Relaxed structures: amorphous Al70Si14Hf9La7 oxide

A learned potential made each cell by melting and quenching, and DFT then relaxed it at 0 K.

A cell of the glass, with its volume free (Al27Hf3La3O61Si5), relaxed in r2SCAN+rVV10:
99
Lattice="10.5958 0 0 0 10.5958 0 0 0 10.5958" pbc="T T T"
Al 5.939 1.491 0.234
O 10.318 5.325 0.194
O 7.718 1.533 0.362
O 1.83 1.775 0.419
O 7.021 4.64 0.434
O 3.23 3.845 0.545
Al 5.317 7.524 0.548
O 8.651 9.111 0.527
O 4.481 5.963 0.778
La 8.219 6.603 0.773
Al 1.008 0.273 0.905
Hf 1.135 3.698 0.854
Al 0.776 6.548 0.895
Hf 5.409 4.174 1.354
O 2.367 9.818 1.388
Al 9.14 2.173 1.554
O 10.002 0.529 1.745
O 6.453 7.818 1.847
O 5.55 2.067 1.892
O 10.368 7.48 1.873
O 1.654 5.462 1.975
Al 8.817 9.785 2.106
O 10.556 3.013 2.316
O 7.276 10.344 2.772
O 8.008 2.602 2.876
Si 3.089 9.553 2.865
O 4.67 9.718 3.035
Al 6.663 1.373 3.09
O 6.191 4.736 3.152
O 2.624 8.04 3.184
O 8.65 5.8 3.278
Al 6.1 8.735 3.32
Al 2.162 6.409 3.417
Al 9.849 7.032 3.481
O 9.229 8.763 3.629
O 2.39 0.209 3.667
Al 8.055 4.216 3.89
Al 0.316 2.973 4.022
O 1.937 3.514 3.963
O 5.438 7.269 4.235
O 3.371 5.483 4.27
Al 5.18 5.541 4.395
O 0.681 6.539 4.43
O 6.253 1.49 4.773
O 4.628 3.583 4.782
O 9.566 3.691 4.788
O 0.493 1.467 4.927
Si 3.04 3.932 5.017
O 7.044 8.779 5.01
Si 1.928 0.722 5.137
Si 8.649 9.044 5.178
Si 5.904 2.849 5.531
O 7.168 3.853 5.479
O 2.934 1.922 5.78
O 8.965 10.43 5.806
Al 5.909 7.585 5.952
O 9.5 7.792 5.95
O 1.897 10.049 6.1
O 5.231 5.763 6.217
Al 0.6 6.93 6.155
La 9.14 1.954 6.417
O 2.677 4.532 6.518
O 2.176 7.363 6.729
O 4.486 8.049 6.886
Al 3.678 6.365 7.031
O 5.44 2.623 7.064
Al 3.051 9.139 7.061
Al 3.993 1.604 7.204
O 7.147 7.386 7.222
O 10.404 5.982 7.401
O 4.291 10.554 7.415
O 0.302 3.19 7.572
Al 8.885 6.973 7.558
Al 1.953 3.634 7.887
O 8.32 3.132 8.435
O 3.051 2.405 8.473
La 6.274 4.739 8.547
O 3.949 5.659 8.637
O 8.91 8.315 8.715
O 9.351 0.487 8.809
O 8.405 5.716 8.782
Al 7.067 8.38 8.75
O 2.798 9.31 8.78
Hf 9.957 4.47 8.881
O 6.305 9.859 9.067
Al 4.543 9.914 9.167
O 1.575 4.505 9.41
Al 8.727 1.864 9.565
Al 9.595 9.595 9.698
O 6.425 7.143 9.819
O 5.299 3.009 10.078
Al 3.477 2.257 10.204
Al 3.136 5.563 10.181
O 4.423 0.739 10.275
O 0.664 9.599 10.295
O 2.048 7.041 10.439
Al 2.406 8.799 10.384
O 9.904 2.826 10.524
O 4.225 8.7 10.587

A cell of the glass, with its volume free (Al26Hf4La2O62Si6), relaxed in r2SCAN+rVV10:
100
Lattice="10.6299 0 0 0 10.6299 0 0 0 10.6299" pbc="T T T"
O 2.711 3.634 0.043
O 10.208 9.868 0.242
O 9.864 2.34 0.331
Hf 5.343 6.168 0.343
O 1.78 1.107 0.476
Al 8.52 6.235 0.547
La 0.536 4.411 0.553
Al 0.03 0.866 0.871
Al 6.662 3.736 1.248
Al 3.345 0.744 1.267
O 7.3 5.322 1.3
O 5.009 4.373 1.422
Al 2.458 8.412 1.419
Al 5.547 9.338 1.435
O 3.746 9.675 1.405
O 6.184 0.633 1.513
O 8.135 9.011 1.478
Al 3.436 3.669 1.63
O 9.745 6.989 1.622
O 5.993 7.579 1.632
Al 10.009 9.133 1.98
O 3.031 7.047 2.307
O 10.049 0.355 2.414
O 3.47 2.086 2.428
O 2.245 4.624 2.45
O 7.384 2.788 2.623
O 1.277 9.118 2.557
O 9.812 4.435 2.675
Si 6.732 1.26 2.894
Al 9.932 6.143 3.193
O 5.761 9.375 3.249
Hf 7.431 8.105 3.308
Si 2.378 6 3.367
Al 8.813 3.415 3.643
O 9.31 8.858 3.648
O 7.748 0.484 3.836
O 0.873 6.386 3.821
O 5.475 1.43 3.899
Al 9.466 10.603 4.131
Al 3.691 1.811 4.196
O 8.444 6.401 4.154
Al 1.904 9.621 4.19
O 3.449 10.619 4.325
O 9.633 2.036 4.445
O 3.369 5.774 4.602
Al 5.254 10.314 4.641
O 0.603 0.024 4.724
O 2.088 2.503 4.68
Al 0.61 1.718 4.975
O 8.182 4.012 5.168
O 6.953 8.617 5.245
O 2.248 8.512 5.464
O 4.169 2.445 5.83
Al 8.577 5.64 5.865
O 8.906 10.262 5.984
O 5.825 0.384 6.193
La 7.825 1.856 6.236
Al 3.533 5.64 6.297
Si 8.1 8.886 6.384
Al 2.537 2.751 6.479
O 8.89 7.465 6.56
O 0.75 2.092 6.702
O 5.143 5.352 6.743
O 2.316 4.45 6.837
O 10.104 5.269 6.935
Si 2.836 8.484 6.932
O 4.273 9.171 7.12
Al 4.922 1.923 7.356
O 7.651 5.471 7.448
O 2.998 6.913 7.418
O 6.233 3.158 7.553
Al 5.711 9.933 7.666
Al 0.909 4.784 7.801
Si 6.191 4.806 7.806
O 7.298 9.179 7.822
O 3.227 2.1 8.063
Si 0.132 1.947 8.219
O 9.158 2.284 8.229
O 1.856 8.86 8.188
O 5.624 0.811 8.538
Hf 9.309 6.567 8.451
O 0.522 0.545 8.848
O 0.851 3.281 8.864
O 9.789 8.478 8.889
O 0.947 6.085 8.996
Al 2.317 7.259 9.2
O 5.862 5.154 9.346
Al 0.603 9.429 9.392
Al 2.815 2.138 9.777
O 7.904 0.569 9.86
Al 8.472 2.199 9.9
O 7.784 7.194 9.895
O 9.335 5.185 10.012
Hf 8.129 9.239 10.078
O 3.72 6.859 10.185
Al 6.05 0.894 10.279
O 6.026 9.576 10.334
O 6.897 2.704 10.504
O 1.602 8.327 10.516
O 4.261 1.403 10.557

A cell of the glass, with its volume free (Al27Hf3La3O61Si5), relaxed in r2SCAN+rVV10:
99
Lattice="10.4754 0 0 0 10.4754 0 0 0 10.4754" pbc="T T T"
O 4.178 10.26 0.177
O 1.679 3.756 0.383
O 1.887 1.134 0.615
Si 0.922 5.175 0.601
O 7.133 6.159 0.677
O 1.944 6.456 0.706
Al 5.917 7.456 0.811
Al 2.374 9.881 0.856
O 8.689 3.701 1.111
O 4.296 6.876 1.153
O 0.721 9.28 1.151
O 5.86 1.329 1.285
Al 5.644 3.063 1.324
O 9.367 7.371 1.421
Al 2.612 2.46 1.49
Al 8.774 5.657 1.476
O 4.053 3.578 1.776
O 6.312 8.793 1.766
O 0.117 5.077 2.013
O 3.271 9.023 2.211
Al 2.876 7.237 2.265
Hf 4.999 10.273 2.309
O 8.818 1.248 2.386
Al 0.032 8.295 2.392
Al 8.341 2.888 2.635
O 3.437 1.157 2.77
O 6.643 3.461 2.79
O 1.966 3.206 3.131
O 8.13 5.683 3.202
O 1.316 7.537 3.246
Al 3.495 4.161 3.327
Al 0.479 4.074 3.425
O 2.966 5.782 3.375
O 9.462 9.296 3.362
Si 9.598 0.432 3.522
O 0.65 0.873 3.774
O 9.369 3.516 3.919
Al 6.555 4.876 3.882
O 5.689 6.41 3.941
La 7.323 8.141 3.89
O 6.157 10.246 3.906
Al 2.354 1.015 4.127
O 4.771 4.199 4.585
O 0.425 5.322 4.638
Al 9.082 5.287 4.727
Al 1.786 6.516 4.677
O 8.716 0.63 4.926
O 3.42 7.616 4.964
Al 4.429 6.209 5.235
O 9.079 7.021 5.368
Al 6.925 0.376 5.483
O 3.061 2.153 5.468
O 7.473 4.739 5.476
O 2.434 10.234 5.501
O 5.93 1.711 5.665
Al 4.714 2.831 5.768
O 2.733 5.374 5.962
O 1.164 7.598 6.087
Al 2.698 8.622 6.147
O 6.802 9.147 6.087
Al 9.61 0.467 6.469
Si 10.03 7.685 6.509
Al 2.187 1.126 6.642
O 5.545 6.525 6.669
O 0.491 1.477 6.787
O 9.897 9.255 6.812
Al 6.514 5.049 6.923
O 5.257 3.78 7.204
O 8.06 0.762 7.264
O 0.345 4.579 7.321
Si 1.925 4.915 7.335
O 3.768 8.545 7.598
Hf 5.971 8.513 7.747
O 2.627 3.533 7.923
O 9.696 6.881 7.888
O 2.571 0.637 8.227
Al 9.493 5.087 8.428
O 7.507 5.342 8.359
O 2.158 6.07 8.458
O 5.331 10.306 8.496
Al 4.234 3.612 8.669
Si 8.145 0.212 8.79
O 9.174 3.343 8.913
O 7.666 9.124 8.901
Al 3.587 9.883 8.893
La 0.797 2.116 9.189
O 9.683 0.254 9.319
O 4.591 5.176 9.376
O 5.575 7.427 9.514
O 7.297 1.299 9.704
Al 6.342 5.414 9.734
Hf 3.427 6.899 9.694
O 4.423 2.317 9.757
La 10.099 8.351 9.793
O 2.445 8.766 9.794
Al 5.456 0.933 9.986
Al 8.01 2.948 10.105
O 10.143 5.562 10.081
O 6.469 3.744 10.375

A cell of the glass, with its volume free (Al27Hf4La3O63Si5), relaxed in r2SCAN+rVV10:
102
Lattice="10.665 0 0 0 10.665 0 0 0 10.665" pbc="T T T"
Al 5.892 5.93 0.024
O 7.313 4.926 0.158
O 4.244 10.615 0.199
O 6.487 7.53 0.375
Al 9.026 4.85 0.535
O 8.83 3.038 0.654
Al 2.665 7.11 0.734
Si 5.687 0.1 0.791
O 0.946 7.34 0.903
O 1.601 9.872 0.91
O 6.164 1.664 1.062
Hf 10.253 9.142 1.199
Al 3.367 4.575 1.327
O 4.785 5.641 1.386
O 0.692 1.989 1.629
O 3.509 2.913 1.75
O 10.24 4.793 1.855
Al 9.947 3.003 2.016
O 3.252 8.286 2.096
O 8.886 10.147 2.124
O 5.868 9.991 2.21
Al 0.459 6.312 2.282
O 9.67 7.478 2.306
O 2.311 5.478 2.445
Si 2.315 9.594 2.389
Al 2.256 1.901 2.476
O 3.018 0.327 2.791
La 5.41 7.393 2.955
Al 7.436 10.079 3.035
O 0.937 9.321 3.22
O 7.761 5.832 3.28
La 5.262 2.151 3.371
O 8.967 2.916 3.456
Al 8.608 7.304 3.646
O 7.283 8.515 3.845
O 0.924 6.758 3.939
O 7.208 0.857 3.972
O 2.268 2.563 4.06
Al 8.159 4.379 4.21
Al 2.488 5.849 4.217
O 6.432 3.95 4.494
O 3.573 7.206 4.498
Al 8.67 1.567 4.636
Al 0.444 8.314 4.626
O 3.975 4.593 4.761
O 10.016 0.546 5.054
O 9.5 5.045 5.13
O 9.445 7.983 5.073
Si 5.47 4.901 5.471
O 6.023 6.426 5.463
O 4.479 1.741 5.585
O 1.64 4.992 5.565
O 4.279 9.732 5.567
Hf 2.701 3.087 5.831
Al 3.323 8.308 5.788
O 0.479 2.961 5.928
Si 0.103 4.532 5.927
O 8.263 2.617 5.959
O 1.557 8.618 5.962
Si 4.93 0.346 6.309
Al 0.213 1.281 6.351
La 7.463 8.249 6.43
O 6.486 10.61 6.586
O 1.968 1.283 6.802
O 5.37 4.258 6.939
O 3.359 7.621 7.397
O 10.506 4.835 7.5
Al 8.285 2.216 7.61
O 9.78 1.158 7.771
Al 1.57 8.328 7.765
O 4.521 0.546 7.92
O 2.858 4.067 7.962
O 8.557 6.831 8.037
O 10.538 8.935 8.136
Al 2.77 0.726 8.229
Al 8.98 5.166 8.326
Al 4.556 4.471 8.447
O 8.053 9.643 8.422
O 5.875 8.661 8.526
O 2.352 9.72 8.537
Al 6.408 10.523 8.455
O 8.142 3.702 8.564
O 7.086 1.513 8.715
O 1.033 6.876 8.664
Al 9.649 10.318 8.749
Al 4.42 7.702 8.78
Hf 1.337 4.835 9.104
O 5.018 6.073 9.12
Al 10.001 7.423 9.054
O 2.231 1.111 9.833
O 0.554 3.225 9.824
O 5.207 3.614 9.816
O 9.845 5.627 9.851
Al 7.333 8.588 9.909
Hf 6.97 2.883 10.244
O 3.403 8.124 10.168
O 10.223 0.215 10.314
O 9.121 8.323 10.347
Al 2.8 9.911 10.262
O 6.72 10.217 10.344
Al 0.673 1.609 10.464
O 2.608 5.394 10.593

A cell of the glass, with its volume free (Al27Hf3La3O63Si6), relaxed in r2SCAN+rVV10:
102
Lattice="10.5389 0 0 0 10.5389 0 0 0 10.5389" pbc="T T T"
Al 8.507 5.705 0.011
O 7.218 1.794 0.092
Hf 8.92 2.866 0.121
O 2.201 6.771 0.14
Al 9.884 9.534 0.191
Hf 3.578 3.204 0.312
O 5.537 8.043 0.48
Al 4.686 9.619 0.495
O 1.064 10.214 0.488
Al 5.612 6.273 0.633
O 0.151 2.199 0.821
O 4.088 5.331 0.928
O 6.66 10.215 0.874
O 9.585 4.777 1.015
O 7.529 6.69 1.103
O 1.952 4.27 1.154
Al 7.346 8.582 1.17
O 3.084 9.134 1.178
Si 2.553 5.787 1.342
Al 6.164 1.382 1.503
O 4.652 0.402 1.726
O 5.306 3.015 1.722
O 2.51 1.785 1.791
O 9.143 9.359 1.813
Al 1.204 2.909 2.009
Al 2.252 10.512 2.106
O 8.237 2.934 2.216
O 5.899 5.475 2.447
Al 9.343 4.27 2.679
O 2.177 6.392 2.79
O 6.979 8.296 2.908
Si 5.206 4.083 3.015
Al 7.189 6.511 3.08
O 0.795 10.066 3.086
O 0.251 3.525 3.32
Si 9.755 9.882 3.275
O 6.396 1.081 3.351
Al 4.945 10.536 3.442
O 3.672 4.066 3.46
O 8.586 5.515 3.614
Al 7.886 1.982 3.662
O 3.229 10.475 3.739
O 9.128 0.765 3.773
O 5.993 3.779 4.432
Si 2.09 6.594 4.421
O 9.11 8.811 4.398
Al 7.126 8.546 4.69
O 5.343 9.271 4.677
O 3.406 7.479 4.833
O 6.807 6.753 4.86
O 0.789 7.39 4.872
O 2.295 2.128 5.002
O 8.297 3.074 4.951
Al 2.975 3.739 5.044
Al 2.398 0.372 5.216
O 2.118 5.231 5.283
La 10.471 2.343 5.476
Hf 8.021 5.104 5.622
Al 9.928 7.89 5.694
Si 4.239 8.543 5.706
O 0.786 0.072 5.771
Al 5.686 3.26 6.114
O 7.354 9.384 6.24
O 3.265 9.719 6.348
O 8.768 6.801 6.413
O 4.013 3.655 6.506
O 9.686 4.406 6.599
O 6.153 1.65 6.661
Al 7.48 0.467 6.883
O 9.153 0.863 7.048
O 4.9 7.793 6.98
O 6.647 4.415 7.12
O 1.357 3.387 7.327
Al 10.535 10.337 7.289
O 10.221 8.594 7.353
O 3.609 1.302 7.584
Si 0.159 4.366 7.874
Al 2.931 2.912 8.009
La 7.028 7.856 8.086
O 0.745 5.887 8.174
Al 2.964 10.238 8.22
La 3.228 6.382 8.256
Al 5.241 1.181 8.378
O 6.773 0.13 8.487
O 1.204 0.279 8.452
Al 10.266 7.277 8.594
Al 6.217 4.292 8.893
O 2.636 8.588 8.859
O 9.969 3.568 9.071
O 3.258 4.318 9.12
O 8.766 6.526 9.063
O 5.24 2.796 9.215
O 5.642 5.93 9.351
O 4.399 10.442 9.446
O 2.358 2.131 9.696
O 9.443 0.625 9.926
Al 7.67 0.175 9.995
Al 0.87 1.167 10.026
O 0.182 8.146 10.044
O 8.205 8.955 10.048
O 7.518 4.323 10.063
Al 1.904 8.532 10.494

A cell of the glass, with its volume free (Al26Hf4La2O60Si5), relaxed in r2SCAN+rVV10:
97
Lattice="10.5807 0 0 0 10.5807 0 0 0 10.5807" pbc="T T T"
O 1.901 3.104 0.008
O 7.194 0.008 0.165
O 9.67 1.985 0.196
O 4.914 3.932 0.244
O 3.122 0.872 0.443
Al 3.592 2.654 0.355
O 5.493 8.198 0.751
Al 8.203 1.302 0.929
O 9.023 5.068 0.963
O 9.962 9.852 1.001
O 7.538 2.951 1.05
La 0.927 1.191 1.323
Al 10.1 6.456 1.322
O 1.179 5.743 1.351
Al 3.951 7.875 1.413
Al 6.347 9.605 1.401
Al 4.619 4.762 1.775
Al 7.727 4.375 1.999
O 3.315 3.585 2.081
O 3.872 6.317 2.166
O 5.182 10.571 2.243
Al 1.752 4.415 2.446
O 8.522 0.686 2.547
O 6.181 5.1 2.46
O 7.478 8.957 2.594
Al 9.289 9.46 2.577
O 9.685 7.526 2.679
O 0.444 3.271 2.811
O 3.33 8.754 2.77
Si 4.217 10.064 3.429
O 8.192 4.533 3.69
O 0.078 9.903 3.762
O 2.208 5.417 3.864
O 3.137 0.501 4.023
Hf 3.334 7.044 4.125
Al 7.865 1.01 4.153
O 6.339 1.866 4.213
Al 6.63 5.51 4.171
Al 6.852 8.712 4.277
Al 9.333 6.995 4.376
O 5.144 9.15 4.447
O 7.568 7.05 4.469
Hf 9.837 3.622 4.568
O 10.373 5.671 4.691
O 5.154 6.512 4.728
O 9.19 1.825 4.92
O 1.847 8.15 4.936
O 7.841 10.01 4.988
Si 0.543 9.067 5.083
O 5.881 4.29 5.28
O 1.102 3.55 5.433
Si 5.893 2.655 5.538
Al 1.382 5.303 5.499
O 9.8 8.249 5.567
La 2.102 1.586 5.769
O 4.371 2.333 6.131
O 3.024 6 6.133
O 0.762 10.08 6.459
O 9.133 4.119 6.621
O 6.867 2.375 6.747
Hf 5.067 5.786 6.697
Hf 8.753 10.239 6.954
O 0.823 5.798 7.128
O 6.836 6.407 7.144
Al 8.361 2.756 7.474
O 6.947 10.411 7.505
O 9.386 1.36 7.585
Al 2.395 6.587 7.749
Al 4.09 2.86 7.804
O 2.382 3.146 7.806
Al 9.876 5.257 7.76
O 2.826 0.196 7.918
O 5.112 4.249 8.025
O 1.811 8.189 7.955
Si 1.569 9.744 7.952
O 4.23 7 8.148
O 8.95 6.471 8.572
Si 7.367 6.626 8.672
O 8.832 9.358 8.838
O 7.756 3.353 9.078
Al 1.509 3.921 9.115
O 10.333 4.157 9.126
O 6.665 8.029 9.11
Al 6.931 9.79 9.107
O 4.493 2.028 9.278
O 2.167 5.592 9.259
O 4.997 9.77 9.336
O 0.793 10.123 9.306
Al 3.799 0.416 9.434
Al 6.13 4.043 9.505
Al 4.843 8.009 9.509
O 6.678 5.665 9.779
Al 10.117 9.124 10.003
Al 9.072 3.605 10.312
Al 1.718 6.714 10.503
O 0.101 7.487 10.527
O 3.109 7.803 10.492
